Relaxed structures from a DFT study of an adlayer of SiF on Rh(111)

They can include metastable forms and reference structures, such as a clean host or a free molecule. Learned potentials proposed many of the starting structures, and made any amorphous part.

A slab (F16Rh64Si16), relaxed in rev-vdW-DF2 with the first 32 atoms held:
96
Lattice="10.7803 0 0 -5.3901 9.336 0 0 0 25" pbc="T T F"
Rh 0 1.556 6
Rh 2.695 1.556 6
Rh 5.39 1.556 6
Rh 8.085 1.556 6
Rh -1.347 3.89 6
Rh 1.347 3.89 6
Rh 4.043 3.89 6
Rh 6.738 3.89 6
Rh -2.695 6.224 6
Rh 0 6.224 6
Rh 2.695 6.224 6
Rh 5.39 6.224 6
Rh -4.043 8.558 6
Rh -1.348 8.558 6
Rh 1.348 8.558 6
Rh 4.043 8.558 6
Rh 1.347 0.778 8.2
Rh 4.043 0.778 8.2
Rh 6.738 0.778 8.2
Rh 9.433 0.778 8.2
Rh 0 3.112 8.2
Rh 2.695 3.112 8.2
Rh 5.39 3.112 8.2
Rh 8.085 3.112 8.2
Rh -1.347 5.446 8.2
Rh 1.347 5.446 8.2
Rh 4.043 5.446 8.2
Rh 6.738 5.446 8.2
Rh -2.695 7.78 8.2
Rh 0 7.78 8.2
Rh 2.695 7.78 8.2
Rh 5.39 7.78 8.2
Rh 0.001 0.001 10.327
Rh -2.686 4.663 10.325
Rh 2.689 4.669 10.322
Rh 5.392 4.688 10.329
Rh 4.061 6.99 10.338
Rh 6.724 6.988 10.331
Rh 2.696 0.011 10.376
Rh 5.384 0.007 10.372
Rh 8.08 0.013 10.366
Rh 1.35 2.331 10.441
Rh 4.033 2.328 10.376
Rh 6.748 2.332 10.388
Rh 9.431 2.329 10.438
Rh 0.004 4.673 10.438
Rh -1.334 6.999 10.375
Rh 1.336 7.001 10.368
Rh 4.062 3.924 12.486
Rh 6.717 3.921 12.521
Rh -2.7 6.232 12.502
Rh 2.709 6.24 12.512
Rh -4.051 8.509 12.508
Rh 4.034 8.533 12.499
Rh 1.367 8.549 12.624
Rh 5.387 1.608 12.7
Rh -1.375 8.541 12.662
Rh 0.006 1.478 12.804
Rh -1.398 3.919 12.789
Rh 1.411 3.913 12.809
Rh 2.706 1.54 13.013
Rh 8.076 1.541 13.015
Rh 0.01 6.241 13.014
Rh 5.42 6.162 14.107
Si -0.001 3.102 14.369
Si 5.367 3.717 14.372
Si -3.268 7.419 14.386
Si 3.343 7.409 14.386
Si 4.189 0.681 14.539
Si 6.608 0.672 14.538
Si 0.016 7.944 14.537
Si 1.255 0.474 14.559
Si 9.529 0.472 14.557
Si 2.889 3.307 14.571
Si 7.913 3.32 14.562
Si -1.611 5.5 14.564
Si 1.656 5.498 14.561
Si 3.808 5.256 15.595
Si 7.023 5.277 15.589
Si 5.406 8.04 15.594
F 2.556 7.827 15.791
F -2.557 7.861 15.822
F 5.45 2.987 15.864
F 0.007 3.091 15.948
F 4 0.83 16.121
F 6.809 0.804 16.12
F 1.449 0.9 16.111
F 9.349 0.885 16.115
F 2.594 2.944 16.125
F 8.197 2.929 16.11
F -1.152 5.429 16.119
F 1.189 5.451 16.113
F -0.004 7.692 16.118
F 3.976 5.354 17.171
F 6.848 5.365 17.165
F 5.41 7.844 17.171
